Relaxed structures: C2/c Pd5B2(201) on R-3m B(10-11)

2 cells of Pd5B2(201) on 4 of B(10-11), with [010] along [1-10-1]; the film is strained by +1.9% and −4.6% in the plane and +2.1% along its normal. The learned potential PET-MAD placed the film on the substrate, for up to three pairs of terminations. DFT then relaxed up to 6 Å on each side of the interface, with the rest of the substrate held and the rest of the film rigid, and the same atoms of each slab alone.

The interface (216 B and 60 Pd atoms), relaxed in r2SCAN+rVV10:
276
Lattice="2.448 4.4025 0 -14.688 8.805 0 0 0 40.32" pbc="T T F"
B -2.446 2.673 6.617
B -4.895 5.48 6.569
B 0.001 5.48 6.569
B -9.79 7.075 6.617
B -4.894 7.075 6.617
B -12.239 9.882 6.569
B -7.343 9.882 6.569
B -12.238 11.478 6.617
B -0.899 1.881 7.006
B 0.896 1.88 7.005
B -8.243 6.283 7.006
B -6.448 6.282 7.005
B -3.347 6.283 7.006
B -1.552 6.282 7.005
B -10.691 10.686 7.006
B -8.896 10.685 7.005
B -3.322 3.313 7.93
B -1.572 3.313 7.931
B 1.574 3.313 7.93
B -5.786 4.809 7.864
B -4.008 4.809 7.865
B -0.89 4.809 7.864
B 0.888 4.809 7.865
B -10.666 7.715 7.93
B -8.916 7.716 7.931
B -5.77 7.715 7.93
B -4.02 7.715 7.931
B -13.13 9.212 7.864
B -11.352 9.211 7.865
B -8.234 9.212 7.864
B -6.456 9.211 7.865
B -11.364 12.118 7.931
B -1.005 1.838 8.797
B 1.007 1.838 8.796
B -8.349 6.241 8.797
B -6.337 6.24 8.796
B -3.453 6.241 8.797
B -1.441 6.24 8.796
B -10.797 10.643 8.797
B -8.785 10.643 8.796
B -4.896 5.313 9.281
B 0 5.313 9.281
B -12.24 9.715 9.281
B -7.344 9.715 9.281
B -2.448 2.693 9.367
B -9.792 7.095 9.367
B -4.896 7.095 9.367
B -12.24 11.498 9.367
B 0.001 2.365 10.403
B -7.343 6.767 10.403
B -2.447 6.767 10.403
B -9.791 11.17 10.403
B -4.896 4.169 10.496
B 0 4.169 10.496
B -12.24 8.572 10.496
B -7.344 8.572 10.496
B -3.453 3.222 10.979
B -1.443 3.222 10.979
B 1.443 3.222 10.979
B -10.797 7.624 10.979
B -8.787 7.624 10.979
B -5.901 7.624 10.979
B -3.891 7.624 10.979
B -11.235 12.027 10.979
B -0.871 1.752 11.826
B 0.871 1.753 11.826
B -8.215 6.155 11.826
B -6.473 6.155 11.826
B -3.319 6.155 11.826
B -1.577 6.155 11.826
B -10.663 10.557 11.826
B -8.921 10.557 11.826
B -5.767 4.649 11.906
B -4.025 4.649 11.906
B -0.871 4.649 11.906
B 0.871 4.649 11.906
B -13.111 9.052 11.906
B -11.369 9.052 11.906
B -8.215 9.052 11.906
B -6.473 9.052 11.906
B -3.453 3.18 12.753
B -1.443 3.18 12.753
B 1.443 3.18 12.753
B -10.797 7.583 12.753
B -8.787 7.583 12.753
B -5.901 7.583 12.753
B -3.891 7.583 12.753
B -11.235 11.985 12.753
B 0 2.237 13.255
B -4.896 4.024 13.347
B 0 4.024 13.347
B -7.344 6.639 13.255
B -2.448 6.639 13.255
B -12.24 8.427 13.347
B -7.344 8.427 13.347
B -9.792 11.042 13.255
B -2.448 3.739 14.401
B -9.792 8.141 14.401
B -4.896 8.141 14.401
B -12.24 12.544 14.401
B 0 1.123 14.493
B -7.344 5.526 14.493
B -2.448 5.526 14.493
B -9.792 9.928 14.493
B -5.901 4.583 14.995
B -3.891 4.583 14.995
B -1.005 4.583 14.995
B 1.005 4.583 14.995
B -13.245 8.985 14.995
B -11.235 8.985 14.995
B -8.349 8.985 14.995
B -6.339 8.985 14.995
B -3.319 3.114 15.842
B -1.577 3.114 15.842
B 1.577 3.114 15.842
B -10.663 7.516 15.842
B -8.921 7.516 15.842
B -5.767 7.516 15.842
B -4.025 7.516 15.842
B -11.369 11.919 15.842
B -0.871 1.608 15.922
B 0.871 1.608 15.922
B -8.215 6.01 15.922
B -6.473 6.01 15.922
B -3.319 6.01 15.922
B -1.577 6.01 15.922
B -10.663 10.413 15.922
B -8.921 10.413 15.922
B -5.901 4.541 16.769
B -3.891 4.541 16.769
B -1.005 4.541 16.769
B 1.005 4.541 16.769
B -13.245 8.944 16.769
B -11.235 8.944 16.769
B -8.349 8.944 16.769
B -6.339 8.944 16.769
B -2.438 3.608 17.255
B -9.794 7.992 17.271
B -4.904 8.005 17.272
B -12.242 12.41 17.263
B 0.003 0.985 17.365
B -7.351 5.382 17.365
B -2.441 5.395 17.362
B -9.795 9.785 17.37
B -4.905 5.106 18.384
B 0.045 5.116 18.439
B -12.253 9.51 18.428
B -7.347 9.464 18.437
B -2.401 2.491 18.471
B -9.791 6.86 18.503
B -4.914 6.897 18.519
B -12.244 11.302 18.499
B -3.443 5.954 18.947
B -0.981 1.573 19.023
B -8.348 5.91 19.003
B -6.331 5.929 19.028
B -1.395 5.961 18.979
B -8.779 10.328 19.033
B -13.681 10.373 19.018
B -10.802 10.355 18.978
B -3.295 2.996 19.845
B -5.722 4.46 19.819
B -3.984 4.484 19.75
B -1.552 3.025 19.899
B 1.585 3.014 19.917
B -0.834 4.534 19.887
B 0.892 4.535 19.937
B -8.92 7.344 19.916
B -10.665 7.369 19.926
B -3.988 7.363 19.919
B -6.49 8.835 19.892
B -13.108 8.903 19.889
B -11.377 8.887 19.872
B -8.224 8.851 19.898
B -11.361 11.8 19.898
B -5.747 7.339 19.999
B -3.31 5.904 20.705
B -10.72 10.328 20.715
B -0.925 1.597 20.808
B -6.317 5.846 20.815
B -8.354 5.872 20.752
B -1.486 5.981 20.759
B -13.742 10.348 20.802
B -8.849 10.307 20.828
B -4.744 4.948 21.197
B -2.456 2.522 21.326
B -9.768 6.747 21.344
B -7.367 9.402 21.317
B -12.226 9.471 21.299
B -12.215 11.249 21.348
B 0.005 5.151 21.379
B -4.775 6.713 21.401
Pd -2.267 4.354 22.569
Pd 0.518 2.804 22.75
Pd -4.723 3.307 22.676
B -5.47 5.4 22.664
Pd -7.552 5.516 22.705
Pd -10.916 7.77 22.845
Pd -10.503 10.456 22.867
B -12.016 12.083 22.88
B -8.953 7.3 22.998
B -0.299 4.838 23.099
Pd -7.182 8.236 23.132
Pd -13.091 9.139 23.334
Pd -4.797 7.144 23.533
Pd 1.518 4.933 24.193
Pd -3.259 2.053 24.562
B -11.289 9.206 24.635
Pd -9.38 6.122 24.687
B -2.862 7.084 24.685
Pd -9.223 8.904 24.738
Pd -0.956 3.661 24.819
Pd -5.909 4.769 24.752
Pd -12.118 11.271 24.824
B 0.338 2.055 24.976
B -5.663 8.87 24.999
Pd -3.278 5.121 25.188
Pd -11.874 7.28 25.364
Pd -4.883 7.193 26.216
Pd -13.518 9.324 26.192
B -2.504 3.424 26.467
Pd -7.277 8.482 26.641
B -8.641 10.073 26.561
Pd -1.296 1.73 26.698
Pd -4.633 3.195 26.686
Pd 0.981 3.374 26.723
Pd -7.504 5.69 26.689
Pd -10.831 9.739 26.737
B -5.491 5.303 26.974
B -11.673 11.881 27.023
Pd -1.281 4.965 27.287
Pd -9.782 7.196 27.272
Pd -3.789 5.392 28.167
Pd -12.357 7.593 28.167
B 0.443 5.2 28.61
B -8.125 7.401 28.61
Pd -2.778 2.82 28.662
Pd -6.246 4.097 28.683
Pd -8.898 9.423 28.662
Pd -12.366 10.701 28.683
Pd 0.033 0.34 28.761
Pd -6.087 6.944 28.761
B -2.483 6.885 28.99
B -11.051 9.087 28.99
Pd -0.048 3.226 29.202
Pd -8.616 5.427 29.202
Pd -1.701 5.203 30.117
Pd -10.269 7.404 30.117
B 0.75 1.606 30.426
B -5.37 8.21 30.426
Pd -4.301 3.766 30.64
Pd -10.421 10.37 30.64
Pd -1.484 1.486 30.709
Pd -4.083 6.569 30.706
Pd -7.604 8.09 30.709
Pd -12.651 8.77 30.706
Pd -6.604 5.412 31.169
Pd -12.724 12.016 31.169
B -2.408 3.549 31.328
B -8.528 10.153 31.328
Pd -0.577 3.692 32.293
Pd -9.145 5.893 32.293
Pd 0.518 1.153 32.581
B -5.032 5.556 32.638
Pd -5.601 7.757 32.581
B -11.152 12.16 32.638
B 0.922 5.097 32.737
B -7.646 7.298 32.737
Pd -3.01 2.14 32.801
Pd -3.02 5.083 32.788
Pd -11.588 7.284 32.788
Pd -9.13 8.744 32.801
Pd -5.392 3.551 33.099
Pd -11.512 10.155 33.099
Pd 1.701 3.539 33.863
Pd -6.867 5.74 33.863

The strained slab of C2/c Pd5B2(201) alone (24 B and 60 Pd atoms), relaxed in r2SCAN+rVV10:
84
Lattice="2.448 4.4025 0 -14.688 8.805 0 0 0 25.6" pbc="T T F"
Pd -4.395 4.003 7.265
Pd -1.983 5.385 7.339
Pd -10.552 7.583 7.338
Pd -10.516 10.606 7.262
Pd 0.764 2.958 7.385
Pd -7.804 5.16 7.386
B -5.79 5.537 7.497
B -11.911 12.139 7.496
Pd -4.276 6.913 7.604
Pd -12.845 9.113 7.598
B -0.06 5.02 7.772
B -8.629 7.221 7.772
Pd -0.634 0.728 8.566
Pd -6.755 7.333 8.565
B -2.531 6.947 8.82
B -11.1 9.146 8.815
Pd -2.937 2.357 9.126
Pd -9.059 8.961 9.124
Pd -5.92 4.586 9.349
Pd -12.041 11.187 9.348
Pd -0.75 3.93 9.39
Pd -9.319 6.131 9.39
B 0.442 2.22 9.621
B -5.678 8.825 9.621
Pd -3.23 5.179 9.84
Pd -11.799 7.38 9.839
Pd -4.894 7.125 10.74
Pd -13.463 9.327 10.741
B -2.445 3.497 11.027
B -8.565 10.101 11.025
Pd -1.16 1.837 11.215
Pd -4.573 3.125 11.221
Pd -7.281 8.441 11.215
Pd -10.693 9.729 11.221
Pd 1.148 3.435 11.275
Pd -7.421 5.637 11.276
B -5.384 5.186 11.447
B -11.503 11.788 11.445
Pd -1.163 4.986 11.867
Pd -9.732 7.187 11.867
Pd -3.689 5.4 12.706
Pd -12.257 7.601 12.706
B 0.543 5.209 13.149
B -8.025 7.41 13.149
Pd -2.678 2.828 13.201
Pd -6.146 4.106 13.222
Pd -8.798 9.432 13.201
Pd -12.266 10.71 13.222
Pd 0.132 0.349 13.3
Pd -5.988 6.953 13.3
B -2.384 6.894 13.529
B -10.952 9.095 13.529
Pd 0.051 3.235 13.741
Pd -8.517 5.436 13.741
Pd -1.601 5.212 14.656
Pd -10.169 7.413 14.656
B 0.85 1.615 14.965
B -5.27 8.219 14.965
Pd -1.384 1.494 15.248
Pd -4.201 3.775 15.179
Pd -3.983 6.577 15.245
Pd -7.504 8.098 15.248
Pd -12.551 8.778 15.245
Pd -10.321 10.378 15.179
Pd -6.504 5.421 15.708
Pd -12.624 12.025 15.708
B -2.308 3.557 15.867
B -8.428 10.161 15.867
Pd -0.477 3.7 16.832
Pd -9.045 5.901 16.832
Pd 0.618 1.162 17.119
Pd -5.502 7.765 17.119
B -4.933 5.565 17.177
B -11.053 12.169 17.177
Pd -2.911 2.149 17.34
Pd -2.92 5.091 17.327
B 1.021 5.105 17.276
Pd -11.488 7.293 17.327
B -7.547 7.306 17.276
Pd -9.031 8.753 17.34
Pd -5.292 3.56 17.637
Pd -11.412 10.164 17.637
Pd 1.801 3.547 18.402
Pd -6.767 5.749 18.402

The interface (216 B and 60 Pd atoms), relaxed in r2SCAN+rVV10:
276
Lattice="2.448 4.4025 0 -14.688 8.805 0 0 0 40.32" pbc="T T F"
B -4.895 5.48 6.728
B 0.001 5.48 6.728
B -12.239 9.882 6.728
B -7.343 9.882 6.728
B -2.446 2.673 6.776
B -9.79 7.075 6.776
B -4.894 7.075 6.776
B -12.238 11.478 6.776
B -0.899 1.881 7.165
B 0.896 1.88 7.164
B -8.243 6.283 7.165
B -6.448 6.282 7.164
B -3.347 6.283 7.165
B -1.552 6.282 7.164
B -10.691 10.686 7.165
B -8.896 10.685 7.164
B -5.786 4.809 8.023
B -4.008 4.809 8.025
B -0.89 4.809 8.023
B 0.888 4.809 8.025
B -13.13 9.212 8.023
B -11.352 9.211 8.025
B -8.234 9.212 8.023
B -6.456 9.211 8.025
B -3.322 3.313 8.089
B -1.572 3.313 8.091
B 1.574 3.313 8.089
B -10.666 7.715 8.089
B -8.916 7.716 8.091
B -5.77 7.715 8.089
B -4.02 7.715 8.091
B -11.364 12.118 8.091
B -1.005 1.838 8.956
B 1.007 1.838 8.955
B -8.349 6.241 8.956
B -6.337 6.24 8.955
B -3.453 6.241 8.956
B -1.441 6.24 8.955
B -10.797 10.643 8.956
B -8.785 10.643 8.955
B -4.896 5.313 9.44
B 0 5.313 9.44
B -12.24 9.715 9.44
B -7.344 9.715 9.44
B -2.448 2.693 9.526
B -9.792 7.095 9.526
B -4.896 7.095 9.526
B -12.24 11.498 9.526
B 0.001 2.365 10.562
B -7.343 6.767 10.562
B -2.447 6.767 10.562
B -9.791 11.17 10.562
B -4.896 4.169 10.655
B 0 4.169 10.655
B -12.24 8.572 10.655
B -7.344 8.572 10.655
B -3.453 3.222 11.139
B -1.443 3.222 11.139
B 1.443 3.222 11.139
B -10.797 7.624 11.139
B -8.787 7.624 11.139
B -5.901 7.624 11.139
B -3.891 7.624 11.139
B -11.235 12.027 11.139
B -0.871 1.752 11.985
B 0.871 1.753 11.985
B -8.215 6.155 11.985
B -6.473 6.155 11.985
B -3.319 6.155 11.985
B -1.577 6.155 11.985
B -10.663 10.557 11.985
B -8.921 10.557 11.985
B -5.767 4.649 12.066
B -4.025 4.649 12.066
B -0.871 4.649 12.066
B 0.871 4.649 12.066
B -13.111 9.052 12.066
B -11.369 9.052 12.066
B -8.215 9.052 12.066
B -6.473 9.052 12.066
B -3.453 3.18 12.912
B -1.443 3.18 12.912
B 1.443 3.18 12.912
B -10.797 7.583 12.912
B -8.787 7.583 12.912
B -5.901 7.583 12.912
B -3.891 7.583 12.912
B -11.235 11.985 12.912
B 0 2.237 13.414
B -7.344 6.639 13.414
B -2.448 6.639 13.414
B -9.792 11.042 13.414
B -4.896 4.024 13.506
B 0 4.024 13.506
B -12.24 8.427 13.506
B -7.344 8.427 13.506
B -2.448 3.739 14.561
B -9.792 8.141 14.561
B -4.896 8.141 14.561
B -12.24 12.544 14.561
B 0 1.123 14.652
B -7.344 5.526 14.652
B -2.448 5.526 14.652
B -9.792 9.928 14.652
B -5.901 4.583 15.154
B -3.891 4.583 15.154
B -1.005 4.583 15.154
B 1.005 4.583 15.154
B -13.245 8.985 15.154
B -11.235 8.985 15.154
B -8.349 8.985 15.154
B -6.339 8.985 15.154
B -3.319 3.114 16.001
B -1.577 3.114 16.001
B 1.577 3.114 16.001
B -10.663 7.516 16.001
B -8.921 7.516 16.001
B -5.767 7.516 16.001
B -4.025 7.516 16.001
B -11.369 11.919 16.001
B -0.871 1.608 16.081
B 0.871 1.608 16.081
B -8.215 6.01 16.081
B -6.473 6.01 16.081
B -3.319 6.01 16.081
B -1.577 6.01 16.081
B -10.663 10.413 16.081
B -8.921 10.413 16.081
B -5.901 4.541 16.928
B -3.891 4.541 16.928
B -1.005 4.541 16.928
B 1.005 4.541 16.928
B -13.245 8.944 16.928
B -11.235 8.944 16.928
B -8.349 8.944 16.928
B -6.339 8.944 16.928
B -2.446 3.601 17.426
B -9.795 8.008 17.423
B -4.898 8.002 17.425
B -12.246 12.404 17.422
B -0.002 0.98 17.523
B -7.346 5.387 17.52
B -2.447 5.388 17.524
B -9.793 9.79 17.526
B -4.897 5.094 18.572
B -0.001 5.097 18.581
B -12.261 9.496 18.573
B -7.346 9.509 18.57
B -2.446 2.479 18.656
B -9.797 6.891 18.655
B -4.9 6.884 18.666
B -12.267 11.287 18.655
B -6.337 5.934 19.147
B -1.445 5.941 19.136
B -8.354 5.954 19.113
B -13.71 10.338 19.141
B -1.022 1.535 19.185
B -3.467 5.941 19.167
B -10.821 10.344 19.16
B -8.788 10.347 19.152
B -5.769 4.475 20.011
B -4.043 4.481 20.032
B -0.892 4.481 20.021
B 0.836 4.482 20.05
B -13.14 8.872 20.008
B -11.402 8.878 20.012
B -8.192 8.901 20.032
B -6.457 8.904 20.023
B -3.337 2.969 20.073
B -1.585 2.97 20.095
B 1.528 2.972 20.073
B -10.674 7.388 20.067
B -8.89 7.393 20.062
B -5.781 7.382 20.084
B -4.035 7.377 20.084
B -11.4 11.778 20.071
B -8.23 5.945 20.876
B -6.433 5.904 20.929
B -3.382 5.92 20.943
B -1.552 5.909 20.897
B -13.783 10.297 20.915
B -10.823 10.318 20.927
B -8.8 10.324 20.916
B -0.976 1.504 20.984
B -4.911 5.042 21.439
B -12.29 9.448 21.416
B -7.29 9.525 21.407
B -12.301 11.165 21.439
B -2.473 2.364 21.488
B -0.051 5.054 21.455
B -4.944 6.796 21.503
B -9.765 6.863 21.493
Pd -3.678 3.491 22.815
B -10.013 7.898 22.896
Pd -9.83 9.983 22.852
Pd -0.876 3.994 23.12
Pd 0.325 1.183 23.193
Pd -6.209 4.894 23.234
Pd -12.071 8.387 23.21
Pd -3.684 6.375 23.265
Pd -6.063 7.741 23.314
B 1.163 4.277 23.401
Pd -9.6 5.782 23.475
Pd -12.068 11.538 23.469
B -7.576 6.497 23.753
B -1.694 6.07 23.852
Pd -2.157 1.71 24.411
Pd -8.676 8.077 24.636
B -4.404 7.833 24.799
B -13.066 10.155 25.01
Pd -2.546 4.7 25.232
Pd -4.858 3.141 25.334
Pd 0.741 3.32 25.293
Pd -7.741 5.329 25.409
Pd -11.249 6.875 25.38
Pd -11.046 9.698 25.367
B -7.548 9.622 25.615
B -1.391 3.08 25.791
Pd -5.051 6.016 25.775
Pd -13.612 8.289 25.781
Pd -0.587 1.376 26.745
Pd -6.769 7.938 26.783
B -10.373 10.964 26.998
B -4.315 4.405 27.098
Pd -2.947 2.803 27.307
Pd -6.45 4.02 27.325
Pd -0.689 4.394 27.282
Pd -9.296 6.489 27.259
Pd -9.112 9.293 27.309
Pd -12.588 10.712 27.271
B 1.293 3.889 27.506
B -7.29 6.028 27.507
Pd -3.005 5.879 27.823
Pd -11.604 8.085 27.872
Pd -5.551 6.312 28.739
Pd -14.119 8.513 28.739
Pd -4.565 3.728 29.239
B -1.323 6.114 29.162
B -9.891 8.315 29.162
Pd -10.685 10.331 29.239
Pd -1.731 1.228 29.323
Pd 0.567 2.793 29.291
Pd -8.001 4.995 29.291
Pd -7.851 7.832 29.323
B -4.241 7.772 29.574
B -12.809 9.973 29.574
Pd -1.796 4.144 29.75
Pd -10.364 6.346 29.75
Pd -3.46 6.074 30.739
Pd -12.028 8.275 30.739
B -1.042 2.463 30.972
B -7.162 9.067 30.972
Pd -3.223 2.426 31.234
Pd -9.343 9.03 31.234
Pd 0.231 0.84 31.287
Pd -6.077 4.638 31.252
Pd -5.889 7.443 31.287
Pd -12.197 11.242 31.252
Pd -0.03 4.046 31.906
B -4.154 4.427 31.947
Pd -8.598 6.248 31.906
B -10.274 11.031 31.947
B 1.82 4.086 32.913
B -6.748 6.287 32.913
B -0.993 5.815 33.034
B -9.561 8.016 33.034
Pd -2.432 4.398 33.123
Pd -11 6.599 33.123
Pd -1.412 1.736 33.232
Pd -7.532 8.34 33.232
Pd -4.858 2.921 33.303
Pd -10.978 9.524 33.303
Pd -4.798 5.906 33.384
Pd -13.366 8.107 33.384
Pd -7.286 4.462 33.655
Pd -13.406 11.066 33.655

The strained slab of C2/c Pd5B2(201) alone (24 B and 60 Pd atoms), relaxed in r2SCAN+rVV10:
84
Lattice="2.448 4.4025 0 -14.688 8.805 0 0 0 24" pbc="T T F"
Pd -3.814 3.269 6.662
Pd -9.934 9.874 6.662
Pd -1.099 3.764 7.038
Pd -6.219 4.793 7.026
Pd -9.667 5.966 7.037
Pd -3.867 6.268 6.964
Pd -12.435 8.471 6.966
Pd -12.339 11.398 7.029
B 0.93 4.121 7.21
B -7.638 6.321 7.209
Pd -0.083 1.16 7.31
B -1.911 5.822 7.31
Pd -6.203 7.763 7.304
B -10.478 8.024 7.309
Pd -0.107 5.875 8.401
Pd -8.674 8.076 8.401
B -4.466 7.775 8.513
B -13.032 9.978 8.518
Pd -2.736 4.665 8.976
Pd -11.302 6.867 8.975
Pd -4.971 3.066 9.094
Pd 0.745 3.2 9.066
Pd -7.824 5.399 9.064
Pd -11.088 9.67 9.095
B -1.452 3.048 9.297
B -7.572 9.651 9.299
Pd -5.152 6.02 9.544
Pd -11.27 12.624 9.545
Pd -0.683 1.378 10.492
Pd -6.804 7.982 10.493
B -4.369 4.356 10.756
B -10.489 10.96 10.757
Pd -0.776 4.327 10.939
Pd -9.342 6.529 10.938
Pd -3.025 2.74 11.019
Pd -6.535 4.025 11.033
Pd -9.144 9.345 11.02
Pd -12.655 10.629 11.033
B 1.238 3.851 11.188
B -7.329 6.051 11.186
Pd -3.072 5.855 11.54
Pd -11.639 8.057 11.54
Pd -5.614 6.307 12.443
Pd -14.182 8.508 12.443
Pd -4.629 3.722 12.943
B -1.387 6.109 12.866
B -9.955 8.31 12.866
Pd -10.749 10.326 12.943
Pd -1.795 1.223 13.027
Pd 0.503 2.788 12.995
Pd -8.065 4.989 12.995
Pd -7.915 7.827 13.027
B -4.305 7.766 13.277
B -12.873 9.968 13.277
Pd -1.86 4.139 13.454
Pd -10.428 6.34 13.454
Pd -3.524 6.068 14.442
Pd -12.092 8.269 14.442
B -1.106 2.458 14.676
B -7.226 9.062 14.676
Pd -3.287 2.42 14.937
Pd -9.407 9.024 14.937
Pd 0.167 0.834 14.991
Pd -6.141 4.633 14.956
Pd -5.953 7.438 14.991
Pd -12.261 11.236 14.956
Pd -0.093 4.041 15.61
Pd -8.662 6.242 15.61
B -4.218 4.421 15.651
B -10.338 11.025 15.651
B 1.756 4.08 16.616
B -6.812 6.281 16.616
B -1.057 5.809 16.738
B -9.625 8.011 16.738
Pd -2.496 4.392 16.827
Pd -8.616 10.996 16.827
Pd -1.476 1.731 16.936
Pd -7.596 8.334 16.936
Pd -2.474 7.318 17.007
Pd -11.041 9.519 17.007
Pd -4.862 5.9 17.087
Pd -13.43 8.102 17.087
Pd 1.218 2.255 17.358
Pd -7.35 4.456 17.358
